Relaxed surfaces of SrLa2Al2O7 (I4/mmm)

Miller indices refer to the conventional cell with roughly a = 3.8 Å, c = 20.7 Å. A slab's termination, or an adsorbate's site, needn't be the most stable one. Unless it was free, the lattice is the bulk crystal's, which may come from another functional.

A (100) slab (8 Al, 8 La, 28 O and 4 Sr atoms), relaxed in r2SCAN:
48
Lattice="3.7511 0 0 0 20.582 0 0 0 21.2667" pbc="T T F"
O 1.876 8.161 7.563
O 0 10.291 7.634
O 1.876 12.421 7.563
Al 0 8.553 7.739
Al 0 12.029 7.739
O 1.876 1.958 7.843
O 1.876 18.624 7.843
La 0 3.536 8.037
La 0 17.046 8.037
Sr 0 0 8.134
O 0 5.749 8.18
O 0 14.833 8.18
La 1.876 6.497 9.454
O 0 8.296 9.519
Sr 1.876 10.291 9.5
O 0 12.286 9.519
La 1.876 14.085 9.454
O 1.876 3.921 9.742
O 1.876 16.661 9.742
O 1.876 0 9.839
O 0 1.957 9.847
O 0 18.625 9.847
Al 1.876 1.871 9.879
Al 1.876 18.711 9.879
O 1.876 8.334 11.42
Al 0 8.42 11.388
O 0 10.291 11.428
Al 0 12.162 11.388
O 1.876 12.248 11.42
O 0 6.37 11.525
O 0 14.212 11.525
O 1.876 1.995 11.748
O 1.876 18.587 11.748
Sr 0 0 11.767
La 0 3.794 11.813
La 0 16.788 11.813
O 1.876 4.542 13.087
Sr 1.876 10.291 13.133
O 1.876 16.04 13.087
La 1.876 6.755 13.229
La 1.876 13.827 13.229
O 0 8.333 13.424
O 0 12.249 13.424
Al 1.876 1.738 13.527
Al 1.876 18.844 13.527
O 1.876 0 13.633
O 0 2.13 13.704
O 0 18.452 13.704

A (100) slab with F added as an adsorbate (16 Al, 1 F, 16 La, 56 O and 8 Sr atoms, net moment 1 μB), relaxed in r2SCAN with the first 48 atoms held:
97
Lattice="7.5023 0 0 0 20.582 0 0 0 21.2667" pbc="T T F"
O 1.876 8.161 6.313
O 5.627 8.161 6.313
O 1.876 12.421 6.313
O 5.627 12.421 6.313
O 0 10.291 6.384
O 3.751 10.291 6.384
Al 0 8.553 6.489
Al 3.751 8.553 6.489
Al 0 12.029 6.489
Al 3.751 12.029 6.489
O 1.876 1.958 6.593
O 5.627 1.958 6.593
O 1.876 18.624 6.593
O 5.627 18.624 6.593
La 0 3.536 6.787
La 3.751 3.536 6.787
La 0 17.046 6.787
La 3.751 17.046 6.787
Sr 0 0 6.884
Sr 3.751 0 6.884
O 0 5.749 6.93
O 3.751 5.749 6.93
O 0 14.833 6.93
O 3.751 14.833 6.93
La 1.876 6.497 8.204
La 5.627 6.497 8.204
La 1.876 14.085 8.204
La 5.627 14.085 8.204
O 0 8.296 8.269
O 3.751 8.296 8.269
Sr 1.876 10.291 8.25
Sr 5.627 10.291 8.25
O 0 12.286 8.269
O 3.751 12.286 8.269
O 1.876 3.921 8.492
O 5.627 3.921 8.492
O 1.876 16.661 8.492
O 5.627 16.661 8.492
O 1.876 0 8.589
O 5.627 0 8.589
Al 1.876 1.871 8.629
Al 5.627 1.871 8.629
O 0 1.957 8.597
O 3.751 1.957 8.597
O 0 18.625 8.597
O 3.751 18.625 8.597
Al 1.876 18.711 8.629
Al 5.627 18.711 8.629
Al 0 8.417 10.134
Al 3.751 8.431 10.141
O 0 10.267 10.118
O 1.88 8.326 10.167
O 5.622 8.325 10.167
O 3.751 10.302 10.182
Al 0 12.151 10.152
Al 3.752 12.229 10.176
O 1.876 12.267 10.175
O 5.626 12.267 10.175
O 3.751 14.226 10.227
O 0 6.358 10.265
O 3.751 6.352 10.27
O -0.001 14.228 10.309
O 1.876 1.984 10.504
O 5.627 1.984 10.504
La 3.751 16.748 10.525
O 1.874 18.607 10.489
O 5.628 18.607 10.489
Sr 0 20.558 10.503
Sr 3.751 20.558 10.5
La 0 3.79 10.565
La 3.751 3.792 10.565
La 0 16.772 10.563
O 1.874 4.531 11.841
O 5.628 4.532 11.841
O 1.901 16.108 11.804
O 5.601 16.11 11.805
Sr 1.874 10.321 11.882
Sr 5.628 10.322 11.883
La 1.877 6.756 11.978
La 5.625 6.756 11.978
O 0 12.102 12.064
La 1.792 13.87 12.106
La 5.712 13.871 12.106
O 0 8.32 12.153
O 3.751 8.312 12.165
O 3.752 12.276 12.176
Al 1.876 1.713 12.28
Al 5.626 1.713 12.28
Al 1.883 18.805 12.272
Al 5.62 18.805 12.272
O 1.876 20.556 12.4
O 5.626 20.556 12.4
O 0 2.094 12.463
O 3.751 2.095 12.464
O 0 18.463 12.451
O 3.751 18.463 12.457
F 0 14.364 13.604

A (100) slab with F added as an adsorbate (16 Al, 1 F, 16 La, 56 O and 8 Sr atoms, net moment 1 μB), relaxed in r2SCAN with the first 48 atoms held:
97
Lattice="7.5023 0 0 0 20.582 0 0 0 21.2667" pbc="T T F"
O 1.876 8.161 6.313
O 5.627 8.161 6.313
O 1.876 12.421 6.313
O 5.627 12.421 6.313
O 0 10.291 6.384
O 3.751 10.291 6.384
Al 0 8.553 6.489
Al 3.751 8.553 6.489
Al 0 12.029 6.489
Al 3.751 12.029 6.489
O 1.876 1.958 6.593
O 5.627 1.958 6.593
O 1.876 18.624 6.593
O 5.627 18.624 6.593
La 0 3.536 6.787
La 3.751 3.536 6.787
La 0 17.046 6.787
La 3.751 17.046 6.787
Sr 0 0 6.884
Sr 3.751 0 6.884
O 0 5.749 6.93
O 3.751 5.749 6.93
O 0 14.833 6.93
O 3.751 14.833 6.93
La 1.876 6.497 8.204
La 5.627 6.497 8.204
La 1.876 14.085 8.204
La 5.627 14.085 8.204
O 0 8.296 8.269
O 3.751 8.296 8.269
Sr 1.876 10.291 8.25
Sr 5.627 10.291 8.25
O 0 12.286 8.269
O 3.751 12.286 8.269
O 1.876 3.921 8.492
O 5.627 3.921 8.492
O 1.876 16.661 8.492
O 5.627 16.661 8.492
O 1.876 0 8.589
O 5.627 0 8.589
Al 1.876 1.871 8.629
Al 5.627 1.871 8.629
O 0 1.957 8.597
O 3.751 1.957 8.597
O 0 18.625 8.597
O 3.751 18.625 8.597
Al 1.876 18.711 8.629
Al 5.627 18.711 8.629
Al 3.759 8.413 10.132
O 5.626 8.355 10.075
Al 7.495 8.413 10.132
Al 0.01 12.142 10.149
Al 3.741 12.142 10.149
O 3.836 6.318 10.226
O 7.417 6.318 10.226
O 1.876 8.271 10.207
O 0.028 10.289 10.175
O 3.722 10.289 10.175
O 5.627 12.235 10.169
O 1.876 12.281 10.161
O 3.762 14.234 10.273
O 7.491 14.234 10.273
Sr 3.755 0.016 10.507
Sr 7.498 0.016 10.507
O 1.876 1.999 10.5
O 5.627 1.988 10.491
O 1.876 18.597 10.501
O 5.627 18.605 10.504
La 0.024 3.821 10.56
La 3.727 3.821 10.559
La 3.754 16.786 10.568
La 7.499 16.786 10.568
O 1.875 4.593 11.843
O 1.876 16.058 11.843
O 5.627 16.05 11.842
O 5.627 4.419 11.9
La 5.626 6.69 11.921
Sr 5.627 10.257 11.89
O 3.882 8.299 12.039
O 7.371 8.3 12.038
La 1.876 13.824 11.979
La 5.627 13.823 11.973
Sr 1.876 10.221 12.064
La 1.875 6.866 12.169
O 0.004 12.259 12.159
O 3.747 12.259 12.159
Al 1.876 1.749 12.284
Al 5.627 1.792 12.273
Al 1.876 18.85 12.278
Al 5.627 18.875 12.282
O 1.876 0.008 12.396
O 5.627 0.036 12.394
O 0.016 2.123 12.461
O 3.735 2.123 12.461
O 3.754 18.486 12.462
O 7.5 18.486 12.462
F 1.874 8.508 13.875

A (100) slab with F added as an adsorbate (16 Al, 1 F, 16 La, 56 O and 8 Sr atoms, net moment 1 μB), relaxed in r2SCAN with the first 48 atoms held:
97
Lattice="7.5023 0 0 0 20.582 0 0 0 21.2667" pbc="T T F"
O 1.876 8.161 6.313
O 5.627 8.161 6.313
O 1.876 12.421 6.313
O 5.627 12.421 6.313
O 0 10.291 6.384
O 3.751 10.291 6.384
Al 0 8.553 6.489
Al 3.751 8.553 6.489
Al 0 12.029 6.489
Al 3.751 12.029 6.489
O 1.876 1.958 6.593
O 5.627 1.958 6.593
O 1.876 18.624 6.593
O 5.627 18.624 6.593
La 0 3.536 6.787
La 3.751 3.536 6.787
La 0 17.046 6.787
La 3.751 17.046 6.787
Sr 0 0 6.884
Sr 3.751 0 6.884
O 0 5.749 6.93
O 3.751 5.749 6.93
O 0 14.833 6.93
O 3.751 14.833 6.93
La 1.876 6.497 8.204
La 5.627 6.497 8.204
La 1.876 14.085 8.204
La 5.627 14.085 8.204
O 0 8.296 8.269
O 3.751 8.296 8.269
Sr 1.876 10.291 8.25
Sr 5.627 10.291 8.25
O 0 12.286 8.269
O 3.751 12.286 8.269
O 1.876 3.921 8.492
O 5.627 3.921 8.492
O 1.876 16.661 8.492
O 5.627 16.661 8.492
O 1.876 0 8.589
O 5.627 0 8.589
Al 1.876 1.871 8.629
Al 5.627 1.871 8.629
O 0 1.957 8.597
O 3.751 1.957 8.597
O 0 18.625 8.597
O 3.751 18.625 8.597
Al 1.876 18.711 8.629
Al 5.627 18.711 8.629
Al 0.002 8.427 10.142
Al 3.75 8.427 10.142
O 5.627 12.231 10.132
O 1.876 8.32 10.169
O 5.627 8.332 10.168
O 0.014 10.287 10.165
O 3.737 10.286 10.164
Al 0.006 12.184 10.154
Al 3.746 12.182 10.154
O 1.876 12.279 10.179
O 3.757 6.353 10.268
O 7.497 6.353 10.269
O 3.822 14.239 10.258
O 7.43 14.239 10.257
O 1.876 1.98 10.505
O 5.627 1.983 10.504
La 0.004 16.763 10.546
La 3.747 16.763 10.546
O 1.875 18.603 10.487
O 5.627 18.594 10.491
Sr 0.001 20.559 10.503
Sr 3.75 20.559 10.503
La 0.001 3.792 10.567
La 3.751 3.792 10.567
O 1.876 4.534 11.836
O 5.627 4.527 11.843
O 1.876 16.13 11.818
Sr 1.876 10.339 11.912
Sr 5.627 10.317 11.89
O 5.626 16.099 11.869
La 1.876 6.76 11.985
La 5.627 6.755 11.978
La 5.626 13.849 11.986
O 3.807 12.23 12.093
O 7.448 12.233 12.094
O 0.002 8.319 12.156
O 3.75 8.319 12.156
La 1.876 13.849 12.18
Al 1.876 1.705 12.282
Al 5.627 1.713 12.28
Al 1.875 18.788 12.274
Al 5.626 18.804 12.276
O 1.876 20.545 12.398
O 5.626 20.555 12.393
O 0.002 2.088 12.463
O 3.749 2.088 12.463
O 3.754 18.46 12.453
O 7.499 18.46 12.453
F 1.895 13.537 14.336

A (100) slab with F added as an adsorbate (16 Al, 1 F, 16 La, 56 O and 8 Sr atoms, net moment 1 μB), relaxed in r2SCAN with the first 48 atoms held:
97
Lattice="7.5023 0 0 0 20.582 0 0 0 21.2667" pbc="T T F"
O 1.876 8.161 6.313
O 5.627 8.161 6.313
O 1.876 12.421 6.313
O 5.627 12.421 6.313
O 0 10.291 6.384
O 3.751 10.291 6.384
Al 0 8.553 6.489
Al 3.751 8.553 6.489
Al 0 12.029 6.489
Al 3.751 12.029 6.489
O 1.876 1.958 6.593
O 5.627 1.958 6.593
O 1.876 18.624 6.593
O 5.627 18.624 6.593
La 0 3.536 6.787
La 3.751 3.536 6.787
La 0 17.046 6.787
La 3.751 17.046 6.787
Sr 0 0 6.884
Sr 3.751 0 6.884
O 0 5.749 6.93
O 3.751 5.749 6.93
O 0 14.833 6.93
O 3.751 14.833 6.93
La 1.876 6.497 8.204
La 5.627 6.497 8.204
La 1.876 14.085 8.204
La 5.627 14.085 8.204
O 0 8.296 8.269
O 3.751 8.296 8.269
Sr 1.876 10.291 8.25
Sr 5.627 10.291 8.25
O 0 12.286 8.269
O 3.751 12.286 8.269
O 1.876 3.921 8.492
O 5.627 3.921 8.492
O 1.876 16.661 8.492
O 5.627 16.661 8.492
O 1.876 0 8.589
O 5.627 0 8.589
Al 1.876 1.871 8.629
Al 5.627 1.871 8.629
O 0 1.957 8.597
O 3.751 1.957 8.597
O 0 18.625 8.597
O 3.751 18.625 8.597
Al 1.876 18.711 8.629
Al 5.627 18.711 8.629
Al 3.751 8.411 10.141
Al 3.751 12.169 10.141
O 3.751 6.258 10.18
O 1.871 8.305 10.156
O 5.631 8.306 10.157
Al 0 8.46 10.167
O 0.001 10.29 10.192
O 3.751 10.29 10.233
Al 0 12.12 10.167
O 1.871 12.274 10.156
O 5.631 12.274 10.156
O 3.751 14.322 10.179
O 0 6.3 10.265
O 0 14.28 10.265
Sr 0 0.001 10.505
Sr 3.751 0.001 10.504
O 1.875 1.975 10.495
O 5.628 1.975 10.495
La 0 3.784 10.547
La 3.751 3.79 10.537
La 0 16.799 10.549
La 3.751 16.792 10.539
O 1.875 18.61 10.497
O 5.628 18.609 10.497
O 1.875 4.462 11.864
O 5.627 4.465 11.863
O 1.875 16.112 11.859
O 5.628 16.111 11.86
La 1.864 6.708 11.96
La 5.639 6.71 11.961
O 3.751 8.138 12.041
O 3.751 12.442 12.04
La 1.864 13.87 11.96
La 5.639 13.869 11.96
Sr 2 10.289 12.11
Sr 5.505 10.289 12.107
O 0.001 8.278 12.154
O 0.001 12.301 12.153
Al 1.877 1.756 12.278
Al 5.625 1.754 12.278
Al 1.877 18.84 12.28
Al 5.625 18.839 12.28
O 1.875 0.006 12.404
O 5.627 0.005 12.404
O 0 2.098 12.463
O 3.751 2.096 12.464
O 0 18.49 12.464
O 3.751 18.493 12.465
F 3.753 10.289 13.751

A (100) slab with F added as an adsorbate (16 Al, 1 F, 16 La, 56 O and 8 Sr atoms, net moment 1 μB), relaxed in HSE06+D4 with the first 48 atoms held:
97
Lattice="7.5023 0 0 0 20.582 0 0 0 21.2667" pbc="T T F"
O 1.876 8.161 6.313
O 5.627 8.161 6.313
O 1.876 12.421 6.313
O 5.627 12.421 6.313
O 0 10.291 6.384
O 3.751 10.291 6.384
Al 0 8.553 6.489
Al 3.751 8.553 6.489
Al 0 12.029 6.489
Al 3.751 12.029 6.489
O 1.876 1.958 6.593
O 5.627 1.958 6.593
O 1.876 18.624 6.593
O 5.627 18.624 6.593
La 0 3.536 6.787
La 3.751 3.536 6.787
La 0 17.046 6.787
La 3.751 17.046 6.787
Sr 0 0 6.884
Sr 3.751 0 6.884
O 0 5.749 6.93
O 3.751 5.749 6.93
O 0 14.833 6.93
O 3.751 14.833 6.93
La 1.876 6.497 8.204
La 5.627 6.497 8.204
La 1.876 14.085 8.204
La 5.627 14.085 8.204
O 0 8.296 8.269
O 3.751 8.296 8.269
Sr 1.876 10.291 8.25
Sr 5.627 10.291 8.25
O 0 12.286 8.269
O 3.751 12.286 8.269
O 1.876 3.921 8.492
O 5.627 3.921 8.492
O 1.876 16.661 8.492
O 5.627 16.661 8.492
O 1.876 0 8.589
O 5.627 0 8.589
Al 1.876 1.871 8.629
Al 5.627 1.871 8.629
O 0 1.957 8.597
O 3.751 1.957 8.597
O 0 18.625 8.597
O 3.751 18.625 8.597
Al 1.876 18.711 8.629
Al 5.627 18.711 8.629
O 1.88 8.317 10.14
O 5.623 8.317 10.14
Al 0 8.421 10.112
Al 3.751 8.439 10.121
O 0 10.267 10.106
Al 0 12.147 10.127
O 0 6.334 10.234
O 3.751 6.325 10.239
O 3.751 10.302 10.174
Al 3.751 12.228 10.156
O 1.876 12.278 10.158
O 5.626 12.278 10.158
O 3.751 14.229 10.192
O 0 14.242 10.276
O 1.876 1.982 10.483
O 5.627 1.982 10.483
La 0 3.788 10.537
La 3.751 3.79 10.536
La 0 16.771 10.535
La 3.751 16.757 10.499
O 1.875 18.611 10.474
O 5.627 18.61 10.474
Sr 0 20.564 10.467
Sr 3.751 20.565 10.465
O 1.904 16.093 11.732
O 5.598 16.093 11.732
O 1.874 4.52 11.79
O 5.628 4.521 11.79
Sr 1.87 10.314 11.837
Sr 5.632 10.314 11.837
La 1.877 6.744 11.915
La 5.625 6.745 11.915
O 0 12.116 12.026
O 0 8.296 12.111
O 3.751 8.286 12.121
O 3.751 12.3 12.139
La 1.785 13.862 12.051
La 5.718 13.862 12.051
Al 1.877 1.72 12.244
Al 5.625 1.72 12.244
Al 1.878 18.821 12.238
Al 5.624 18.82 12.238
O 0 2.084 12.434
O 3.751 2.088 12.435
O 0 18.477 12.425
O 3.751 18.478 12.435
O 1.878 20.564 12.377
O 5.625 20.564 12.377
F 0 14.381 13.547

A (100) slab (16 Al, 16 La, 56 O and 8 Sr atoms), relaxed in HSE06+D4 with the first 48 atoms held:
96
Lattice="7.5023 0 0 0 20.582 0 0 0 21.2667" pbc="T T F"
O 1.876 8.161 6.313
O 5.627 8.161 6.313
O 1.876 12.421 6.313
O 5.627 12.421 6.313
O 0 10.291 6.384
O 3.751 10.291 6.384
Al 0 8.553 6.489
Al 3.751 8.553 6.489
Al 0 12.029 6.489
Al 3.751 12.029 6.489
O 1.876 1.958 6.593
O 5.627 1.958 6.593
O 1.876 18.624 6.593
O 5.627 18.624 6.593
La 0 3.536 6.787
La 3.751 3.536 6.787
La 0 17.046 6.787
La 3.751 17.046 6.787
Sr 0 0 6.884
Sr 3.751 0 6.884
O 0 5.749 6.93
O 3.751 5.749 6.93
O 0 14.833 6.93
O 3.751 14.833 6.93
La 1.876 6.497 8.204
La 5.627 6.497 8.204
La 1.876 14.085 8.204
La 5.627 14.085 8.204
O 0 8.296 8.269
O 3.751 8.296 8.269
Sr 1.876 10.291 8.25
Sr 5.627 10.291 8.25
O 0 12.286 8.269
O 3.751 12.286 8.269
O 1.876 3.921 8.492
O 5.627 3.921 8.492
O 1.876 16.661 8.492
O 5.627 16.661 8.492
O 1.876 0 8.589
O 5.627 0 8.589
Al 1.876 1.871 8.629
Al 5.627 1.871 8.629
O 0 1.957 8.597
O 3.751 1.957 8.597
O 0 18.625 8.597
O 3.751 18.625 8.597
Al 1.876 18.711 8.629
Al 5.627 18.711 8.629
O 1.876 8.334 10.143
O 5.627 8.334 10.143
Al 0 8.421 10.119
Al 3.751 8.421 10.119
Al 0 12.161 10.119
O 1.876 12.248 10.143
Al 3.751 12.161 10.119
O 5.627 12.248 10.143
O 0 6.365 10.244
O 3.751 6.365 10.244
O 0 10.291 10.162
O 3.751 10.291 10.162
O 0 14.217 10.244
O 3.751 14.217 10.244
Sr 0 0 10.49
Sr 3.751 0 10.49
O 1.876 1.998 10.478
O 5.627 1.998 10.478
La 0 3.786 10.54
La 3.751 3.786 10.54
La 0 16.796 10.54
La 3.751 16.796 10.54
O 1.876 18.584 10.478
O 5.627 18.584 10.478
O 1.876 4.55 11.78
O 5.627 4.55 11.78
Sr 1.876 10.291 11.835
Sr 5.627 10.291 11.835
O 1.876 16.032 11.78
O 5.627 16.032 11.78
La 1.876 6.752 11.919
La 5.627 6.752 11.919
La 1.876 13.83 11.919
La 5.627 13.83 11.919
O 0 8.318 12.131
O 3.751 8.318 12.131
O 0 12.264 12.131
O 3.751 12.264 12.131
Al 1.876 1.731 12.242
Al 5.627 1.731 12.242
Al 1.876 18.851 12.242
Al 5.627 18.851 12.242
O 1.876 0 12.349
O 5.627 0 12.349
O 0 2.128 12.418
O 3.751 2.128 12.418
O 0 18.454 12.418
O 3.751 18.454 12.418
